Relaxed structures: Pm-3n Nb3Sn(100) on I-42d SiO2(100)

4 cells of Nb3Sn(100) on 3 of SiO2(100), with [011] along [001]; the film is strained by −2.1% and −2.5% in the plane and +1.9% along its normal. The learned potential PET-MAD placed the film on the substrate, for up to three pairs of terminations. DFT then relaxed up to 6 Å on each side of the interface, with the rest of the substrate held and the rest of the film rigid, and the same atoms of each slab alone.

The interface (60 Nb, 96 O, 48 Si and 20 Sn atoms), relaxed in r2SCAN+rVV10:
224
Lattice="0 7.2981 0 -14.6569 0 0 0 0 46.08" pbc="T T F"
O -10.569 0.757 6.777
O -5.684 0.757 6.777
O -0.798 0.757 6.777
O -13.589 2.741 7.452
O -8.704 2.741 7.452
O -3.818 2.741 7.452
Si -9.939 1.635 7.836
Si -5.054 1.635 7.836
Si -0.168 1.635 7.836
Si -12.487 3.279 8.415
Si -7.601 3.279 8.415
Si -2.716 3.279 8.415
O -11.031 2.753 8.565
O -6.146 2.753 8.565
O -1.26 2.753 8.565
O -14.115 1.015 9.213
O -9.229 1.015 9.213
O -4.343 1.015 9.213
O -12.794 4.591 9.235
O -7.909 4.591 9.235
O -3.023 4.591 9.235
O -10.913 6.358 9.892
O -6.028 6.358 9.892
O -1.142 6.358 9.892
Si -14.616 0.046 10.4
Si -9.73 0.046 10.4
Si -4.845 0.046 10.4
Si -12.168 5.525 10.444
Si -7.282 5.525 10.444
Si -2.396 5.525 10.444
O -13.365 6.47 10.935
O -8.48 6.47 10.935
O -3.594 6.47 10.935
O -10.299 0.913 11.64
O -5.414 0.913 11.64
O -0.528 0.913 11.64
O -11.689 4.554 11.633
O -6.803 4.554 11.633
O -1.917 4.554 11.633
O -13.435 2.737 12.339
O -8.55 2.737 12.339
O -3.664 2.737 12.339
Si -9.771 1.825 12.866
Si -4.886 1.825 12.866
Si 0 1.825 12.866
Si -12.214 3.649 12.866
Si -7.329 3.649 12.866
Si -2.443 3.649 12.866
O -10.993 2.737 13.393
O -6.107 2.737 13.393
O -1.221 2.737 13.393
O -14.13 0.912 14.087
O -9.244 0.912 14.087
O -4.359 0.912 14.087
O -12.741 4.561 14.087
O -7.856 4.561 14.087
O -2.97 4.561 14.087
O -10.993 6.386 14.782
O -6.107 6.386 14.782
O -1.221 6.386 14.782
Si -9.771 0 15.309
Si -4.886 0 15.309
Si 0 0 15.309
Si -12.214 5.474 15.309
Si -7.329 5.474 15.309
Si -2.443 5.474 15.309
O -13.435 6.386 15.836
O -8.55 6.386 15.836
O -3.664 6.386 15.836
O -10.299 0.912 16.53
O -5.413 0.912 16.53
O -0.527 0.912 16.53
O -11.687 4.561 16.53
O -6.801 4.561 16.53
O -1.916 4.561 16.53
O -13.435 2.737 17.224
O -8.55 2.737 17.224
O -3.664 2.737 17.224
Si -9.771 1.825 17.752
Si -4.886 1.825 17.752
Si 0 1.825 17.752
Si -12.214 3.649 17.752
Si -7.329 3.649 17.752
Si -2.443 3.649 17.752
O -10.993 2.737 18.279
O -6.107 2.737 18.279
O -1.221 2.737 18.279
O -14.13 0.912 18.973
O -9.244 0.912 18.973
O -4.359 0.912 18.973
O -12.741 4.561 18.973
O -7.856 4.561 18.973
O -2.97 4.561 18.973
O -10.993 6.386 19.667
O -6.107 6.386 19.667
O -1.221 6.386 19.667
Si -9.771 0 20.195
Si -4.886 0 20.195
Si 0 0 20.195
Si -12.214 5.474 20.195
Si -7.329 5.474 20.195
Si -2.443 5.474 20.195
O -13.431 6.378 20.72
O -8.535 6.403 20.73
O -3.678 6.371 20.734
O -5.357 1.051 21.336
O -6.868 4.441 21.34
O -11.672 4.463 21.343
O -10.365 0.868 21.411
O -1.841 4.578 21.39
O -0.483 0.841 21.51
O -13.431 2.652 22.192
O -3.704 3.004 22.235
O -8.543 2.489 22.26
Si -4.886 1.968 22.584
Si -12.177 3.578 22.592
Si -7.422 3.594 22.596
Si -9.84 1.643 22.72
Si -2.368 3.794 22.695
Si -0.013 1.769 22.765
O -10.989 2.667 23.203
O -6.149 2.792 23.179
O -1.235 2.758 23.194
O -8.063 4.665 23.628
O -4.37 0.973 23.735
O -12.62 4.626 23.722
O -2.661 4.898 23.844
O -9.528 0.548 23.879
O -14.195 0.99 24.11
O -6.416 6.686 24.221
Si -7.37 5.516 24.817
Si -5.21 0.246 24.927
O -1.572 7.093 25.095
Si -12.556 5.211 25.197
Si -2.579 5.833 25.158
O -11.261 6.193 25.343
O -13.983 5.988 25.443
Si -9.855 7.231 25.364
Si -0.024 0.266 25.543
O -4.056 6.443 25.499
O -6.541 4.49 25.708
O -8.569 6.215 25.712
O -12.736 4.019 26.301
O -2.118 4.869 26.402
Nb -0.143 4.347 26.974
Nb -6.65 3.106 27.08
Nb -11.384 0.473 27.225
Nb -4.467 0.768 27.295
Nb -14.015 1.409 28.199
Sn -9.368 2.267 28.231
Nb -12.249 3.155 28.227
Nb -8.669 6.657 28.187
Sn -2.073 2.24 28.315
Nb -2.84 5.038 28.448
Sn -5.713 5.741 28.441
Sn -13.068 5.997 28.639
Nb -1.167 6.84 28.639
Nb -10.326 5.019 28.671
Nb -6.713 1.068 28.819
Nb -4.712 3.131 28.824
Nb -7.605 4.008 29.673
Nb -0.243 4.098 29.665
Nb -3.864 0.334 29.799
Nb -11.164 0.46 29.802
Nb -8.528 1.375 31.129
Sn -13.084 2.266 31.074
Nb -10.304 3.134 31.116
Nb -2.936 3.13 31.132
Nb -1.173 1.352 31.155
Nb -12.146 4.994 31.202
Nb -4.832 4.976 31.221
Sn -9.374 5.911 31.214
Sn -2.048 5.86 31.226
Nb -13.976 6.821 31.196
Nb -6.605 6.767 31.154
Sn -5.749 2.235 31.295
Nb -3.89 0.403 32.53
Nb -11.259 0.464 32.505
Nb -0.228 4.048 32.501
Nb -7.577 4.08 32.495
Nb -13.971 1.352 33.866
Nb -6.642 1.352 33.866
Sn -9.402 2.249 33.866
Sn -2.074 2.249 33.866
Nb -12.161 3.148 33.866
Nb -4.832 3.148 33.866
Nb -10.306 5.001 33.866
Nb -2.978 5.001 33.866
Sn -13.067 5.899 33.866
Sn -5.738 5.899 33.866
Nb -8.496 6.797 33.866
Nb -1.168 6.797 33.866
Nb -11.233 0.425 35.216
Nb -3.904 0.425 35.216
Nb -7.569 4.074 35.216
Nb -0.24 4.074 35.216
Sn -13.066 2.247 36.459
Sn -5.738 2.247 36.459
Sn -9.402 5.896 36.459
Sn -2.074 5.896 36.459
Nb -8.492 1.347 36.586
Nb -1.163 1.347 36.586
Nb -10.311 3.151 36.593
Nb -2.983 3.151 36.593
Nb -12.156 4.996 36.586
Nb -4.827 4.996 36.586
Nb -13.976 6.8 36.593
Nb -6.647 6.8 36.593
Nb -11.228 0.425 37.97
Nb -3.899 0.425 37.97
Nb -7.563 4.074 37.97
Nb -0.235 4.074 37.97
Nb -13.919 1.39 39.043
Nb -6.59 1.39 39.043
Nb -12.198 3.101 39.038
Nb -4.87 3.101 39.038
Nb -10.255 5.039 39.043
Nb -2.926 5.039 39.043
Nb -8.534 6.75 39.038
Nb -1.206 6.75 39.038
Sn -9.396 2.248 39.324
Sn -2.068 2.248 39.324
Sn -13.061 5.897 39.324
Sn -5.732 5.897 39.324

The strained slab of Pm-3n Nb3Sn(100) alone (60 Nb and 20 Sn atoms), relaxed in r2SCAN+rVV10:
80
Lattice="0 7.2981 0 -14.6569 0 0 0 0 25.6" pbc="T T F"
Nb -8.161 4.802 6.697
Nb -0.796 4.768 6.706
Nb -10.541 7.179 6.698
Nb -3.247 7.21 6.706
Sn -9.35 2.341 7.764
Sn -2.021 2.341 7.784
Sn -13.011 5.995 7.775
Sn -5.688 5.985 7.775
Nb -13.87 1.511 8.08
Nb -6.533 1.509 8.071
Nb -12.167 3.172 8.072
Nb -4.83 3.17 8.084
Nb -10.294 5.053 8.24
Nb -2.959 5.06 8.224
Nb -8.404 6.928 8.241
Nb -1.081 6.922 8.227
Nb -11.216 0.559 9.2
Nb -3.89 0.552 9.205
Nb -7.483 4.122 9.2
Nb -0.153 4.129 9.205
Nb -8.455 1.458 10.633
Nb -1.123 1.455 10.634
Nb -10.244 3.224 10.634
Nb -2.92 3.226 10.635
Nb -12.127 5.101 10.642
Nb -4.797 5.096 10.647
Nb -13.902 6.883 10.648
Nb -6.572 6.878 10.643
Sn -13.012 2.342 10.739
Sn -5.688 2.339 10.739
Sn -9.35 5.99 10.774
Sn -2.021 5.989 10.766
Nb -11.181 0.511 12.018
Nb -3.853 0.508 12.018
Nb -7.519 4.17 12.018
Nb -0.19 4.173 12.018
Nb -13.919 1.443 13.363
Nb -6.59 1.443 13.363
Sn -9.35 2.34 13.363
Sn -2.022 2.34 13.363
Nb -12.109 3.239 13.363
Nb -4.78 3.239 13.363
Nb -10.254 5.092 13.363
Nb -2.926 5.092 13.363
Sn -13.015 5.989 13.363
Sn -5.686 5.989 13.363
Nb -8.444 6.888 13.363
Nb -1.116 6.888 13.363
Nb -11.181 0.516 14.713
Nb -3.852 0.516 14.713
Nb -7.517 4.165 14.713
Nb -0.188 4.165 14.713
Sn -13.014 2.338 15.956
Sn -5.686 2.338 15.956
Sn -9.35 5.987 15.956
Sn -2.022 5.987 15.956
Nb -8.44 1.438 16.083
Nb -1.111 1.438 16.083
Nb -10.259 3.241 16.09
Nb -2.931 3.241 16.09
Nb -12.104 5.087 16.083
Nb -4.775 5.087 16.083
Nb -13.924 6.891 16.09
Nb -6.595 6.891 16.09
Nb -11.176 0.516 17.467
Nb -3.847 0.516 17.467
Nb -7.511 4.165 17.467
Nb -0.183 4.165 17.467
Nb -13.867 1.481 18.54
Nb -6.538 1.481 18.54
Nb -12.146 3.192 18.535
Nb -4.818 3.192 18.535
Nb -10.203 5.13 18.54
Nb -2.874 5.13 18.54
Nb -8.482 6.841 18.535
Nb -1.153 6.841 18.535
Sn -9.345 2.339 18.821
Sn -2.016 2.339 18.821
Sn -13.009 5.988 18.821
Sn -5.68 5.988 18.821

The interface (60 Nb, 96 O, 48 Si and 20 Sn atoms), relaxed in r2SCAN+rVV10:
224
Lattice="0 7.2981 0 -14.6569 0 0 0 0 46.08" pbc="T T F"
O -10.569 0.757 6.548
O -5.684 0.757 6.548
O -0.798 0.757 6.548
O -13.589 2.741 7.223
O -8.704 2.741 7.223
O -3.818 2.741 7.223
Si -9.939 1.635 7.607
Si -5.054 1.635 7.607
Si -0.168 1.635 7.607
Si -12.487 3.279 8.186
Si -7.601 3.279 8.186
Si -2.716 3.279 8.186
O -11.031 2.753 8.336
O -6.146 2.753 8.336
O -1.26 2.753 8.336
O -14.115 1.015 8.985
O -9.229 1.015 8.985
O -4.343 1.015 8.985
O -12.794 4.591 9.006
O -7.909 4.591 9.006
O -3.023 4.591 9.006
O -10.913 6.358 9.663
O -6.028 6.358 9.663
O -1.142 6.358 9.663
Si -14.616 0.046 10.171
Si -9.73 0.046 10.171
Si -4.845 0.046 10.171
Si -12.168 5.525 10.216
Si -7.282 5.525 10.216
Si -2.396 5.525 10.216
O -13.365 6.47 10.706
O -8.48 6.47 10.706
O -3.594 6.47 10.706
O -10.299 0.913 11.411
O -5.414 0.913 11.411
O -0.528 0.913 11.411
O -11.689 4.554 11.404
O -6.803 4.554 11.404
O -1.917 4.554 11.404
O -13.435 2.737 12.11
O -8.55 2.737 12.11
O -3.664 2.737 12.11
Si -9.771 1.825 12.637
Si -4.886 1.825 12.637
Si 0 1.825 12.637
Si -12.214 3.649 12.637
Si -7.329 3.649 12.637
Si -2.443 3.649 12.637
O -10.993 2.737 13.164
O -6.107 2.737 13.164
O -1.221 2.737 13.164
O -14.13 0.912 13.858
O -9.244 0.912 13.858
O -4.359 0.912 13.858
O -12.741 4.561 13.858
O -7.856 4.561 13.858
O -2.97 4.561 13.858
O -10.993 6.386 14.553
O -6.107 6.386 14.553
O -1.221 6.386 14.553
Si -9.771 0 15.08
Si -4.886 0 15.08
Si 0 0 15.08
Si -12.214 5.474 15.08
Si -7.329 5.474 15.08
Si -2.443 5.474 15.08
O -13.435 6.386 15.607
O -8.55 6.386 15.607
O -3.664 6.386 15.607
O -10.299 0.912 16.301
O -5.413 0.912 16.301
O -0.527 0.912 16.301
O -11.687 4.561 16.301
O -6.801 4.561 16.301
O -1.916 4.561 16.301
O -13.435 2.737 16.996
O -8.55 2.737 16.996
O -3.664 2.737 16.996
Si -9.771 1.825 17.523
Si -4.886 1.825 17.523
Si 0 1.825 17.523
Si -12.214 3.649 17.523
Si -7.329 3.649 17.523
Si -2.443 3.649 17.523
O -10.993 2.737 18.05
O -6.107 2.737 18.05
O -1.221 2.737 18.05
O -14.13 0.912 18.744
O -9.244 0.912 18.744
O -4.359 0.912 18.744
O -12.741 4.561 18.744
O -7.856 4.561 18.744
O -2.97 4.561 18.744
O -10.993 6.386 19.438
O -6.107 6.386 19.438
O -1.221 6.386 19.438
Si -9.771 0 19.966
Si -4.886 0 19.966
Si 0 0 19.966
Si -12.214 5.474 19.966
Si -7.329 5.474 19.966
Si -2.443 5.474 19.966
O -13.433 6.381 20.5
O -8.535 6.396 20.498
O -3.673 6.37 20.49
O -6.9 4.381 21.084
O -11.595 4.517 21.103
O -10.262 0.903 21.213
O -5.337 0.907 21.232
O -0.544 0.857 21.23
O -1.896 4.553 21.156
O -13.494 2.748 21.553
O -3.699 2.831 22.003
Si -12.292 3.599 22.225
Si -14.652 1.915 22.32
O -8.638 2.645 22.322
Si -7.348 3.609 22.431
Si -2.433 3.727 22.425
Si -4.87 1.825 22.486
Si -9.934 1.698 22.586
O -11.187 2.664 22.926
O -1.216 2.796 22.903
O -6.132 2.703 22.972
O -12.993 4.57 23.295
O -7.604 4.814 23.47
O -2.842 4.786 23.589
O -4.354 0.965 23.747
O -13.96 1.292 23.651
O -9.763 0.656 23.814
O -1.193 6.911 24.012
O -10.988 5.673 24.605
Si -12.535 5.17 24.712
Si -2.165 5.784 24.652
Si -14.545 0.273 24.771
Si -7.202 5.532 24.828
O -5.93 6.505 24.761
O -13.4 6.482 25.033
Si -10.079 6.979 25.117
Si -4.748 0.301 25.205
O -8.55 6.276 25.381
O -3.348 6.614 25.465
O -1.287 4.998 25.748
O -12.9 4.013 25.799
O -7.084 4.443 26.032
Sn -0.209 0.887 27.388
Nb -13.787 3.691 27.551
Nb -8.364 5.448 27.573
Nb -3.046 7.168 27.613
Sn -7.52 0.876 27.69
Nb -4.765 1.626 27.663
Sn -3.876 4.378 27.733
Nb -1.128 5.283 27.682
Nb -10.309 0.062 27.779
Nb -12.02 1.772 27.804
Nb -6.574 3.561 27.757
Sn -11.049 4.595 27.802
Nb -1.986 2.617 28.858
Nb -9.318 2.698 28.906
Nb -5.663 6.324 28.901
Nb -13.001 6.376 28.895
Nb -13.931 1.721 30.239
Sn -3.813 0.839 30.336
Nb -6.581 1.726 30.338
Nb -12.044 3.588 30.327
Sn -7.489 4.499 30.322
Sn -0.151 4.474 30.3
Nb -2.925 5.406 30.319
Nb -1.037 7.245 30.266
Nb -8.382 7.257 30.343
Sn -11.15 0.859 30.406
Nb -4.702 3.579 30.391
Nb -10.242 5.438 30.412
Nb -9.302 2.681 31.673
Nb -1.988 2.671 31.651
Nb -12.987 6.304 31.655
Nb -5.651 6.314 31.66
Sn -7.478 0.848 33.007
Sn -0.15 0.848 33.007
Nb -12.049 1.744 33.009
Nb -4.721 1.744 33.009
Nb -13.9 3.601 33.007
Nb -6.572 3.601 33.007
Sn -11.143 4.497 33.007
Sn -3.814 4.497 33.007
Nb -8.385 5.393 33.009
Nb -1.056 5.393 33.009
Nb -10.236 7.25 33.007
Nb -2.908 7.25 33.007
Nb -9.309 2.674 34.355
Nb -1.98 2.674 34.355
Nb -12.973 6.323 34.355
Nb -5.645 6.323 34.355
Sn -11.143 0.848 35.635
Sn -3.815 0.848 35.635
Sn -7.479 4.497 35.635
Sn -0.15 4.497 35.635
Nb -13.9 1.747 35.731
Nb -6.571 1.747 35.731
Nb -12.044 3.599 35.729
Nb -4.716 3.599 35.729
Nb -10.235 5.396 35.731
Nb -2.907 5.396 35.731
Nb -8.38 7.248 35.729
Nb -1.052 7.248 35.729
Nb -9.309 2.671 37.1
Nb -1.981 2.671 37.1
Nb -12.974 6.32 37.1
Nb -5.645 6.32 37.1
Nb -11.997 1.7 38.311
Nb -4.669 1.7 38.311
Nb -13.942 3.645 38.298
Nb -6.613 3.645 38.298
Nb -8.333 5.349 38.311
Nb -1.004 5.349 38.311
Nb -10.277 7.294 38.298
Nb -2.949 7.294 38.298
Sn -7.475 0.849 38.523
Sn -0.146 0.849 38.523
Sn -11.139 4.498 38.523
Sn -3.81 4.498 38.523
Nb -9.303 2.679 39.595
Nb -1.974 2.679 39.595
Nb -12.967 6.328 39.595
Nb -5.639 6.328 39.595

The strained slab of Pm-3n Nb3Sn(100) alone (60 Nb and 20 Sn atoms), relaxed in r2SCAN+rVV10:
80
Lattice="0 7.2981 0 -14.6569 0 0 0 0 25.6" pbc="T T F"
Sn -7.465 0.857 6.729
Sn -0.137 0.857 6.729
Sn -11.13 4.506 6.729
Sn -3.801 4.506 6.729
Nb -12.011 1.733 7.051
Nb -4.683 1.733 7.051
Nb -13.912 3.63 7.051
Nb -6.584 3.63 7.051
Nb -8.347 5.382 7.051
Nb -1.018 5.382 7.051
Nb -10.248 7.279 7.051
Nb -2.919 7.279 7.051
Nb -9.297 2.682 8.101
Nb -1.968 2.682 8.101
Nb -12.961 6.331 8.101
Nb -5.632 6.331 8.101
Nb -13.896 1.762 9.516
Nb -6.567 1.762 9.516
Nb -12.025 3.605 9.518
Nb -4.697 3.605 9.518
Nb -10.232 5.412 9.516
Nb -2.903 5.412 9.516
Nb -8.361 7.254 9.518
Nb -1.032 7.254 9.518
Sn -11.129 0.859 9.631
Sn -3.801 0.859 9.631
Sn -7.465 4.508 9.631
Sn -0.136 4.508 9.631
Nb -9.296 2.682 10.893
Nb -1.967 2.682 10.893
Nb -12.96 6.331 10.893
Nb -5.631 6.331 10.893
Sn -7.462 0.859 12.234
Sn -0.133 0.859 12.234
Nb -12.033 1.755 12.235
Nb -4.704 1.755 12.235
Nb -13.884 3.612 12.233
Nb -6.555 3.612 12.233
Sn -11.126 4.508 12.234
Sn -3.798 4.508 12.234
Nb -8.368 5.404 12.235
Nb -1.04 5.404 12.235
Nb -10.219 7.261 12.233
Nb -2.891 7.261 12.233
Nb -9.292 2.685 13.582
Nb -1.964 2.685 13.582
Nb -12.956 6.334 13.582
Nb -5.628 6.334 13.582
Sn -11.127 0.859 14.861
Sn -3.798 0.859 14.861
Sn -7.462 4.508 14.861
Sn -0.134 4.508 14.861
Nb -13.883 1.758 14.957
Nb -6.554 1.758 14.957
Nb -12.028 3.61 14.955
Nb -4.699 3.61 14.955
Nb -10.219 5.407 14.957
Nb -2.89 5.407 14.957
Nb -8.364 7.259 14.955
Nb -1.035 7.259 14.955
Nb -9.293 2.682 16.326
Nb -1.964 2.682 16.326
Nb -12.957 6.331 16.326
Nb -5.629 6.331 16.326
Nb -10.261 0.007 17.524
Nb -2.932 0.007 17.524
Nb -11.981 1.711 17.538
Nb -4.652 1.711 17.538
Nb -13.925 3.656 17.524
Nb -6.597 3.656 17.524
Nb -8.316 5.36 17.538
Nb -0.988 5.36 17.538
Sn -7.458 0.86 17.749
Sn -0.13 0.86 17.749
Sn -11.122 4.509 17.749
Sn -3.794 4.509 17.749
Nb -9.286 2.69 18.821
Nb -1.958 2.69 18.821
Nb -12.951 6.339 18.821
Nb -5.622 6.339 18.821
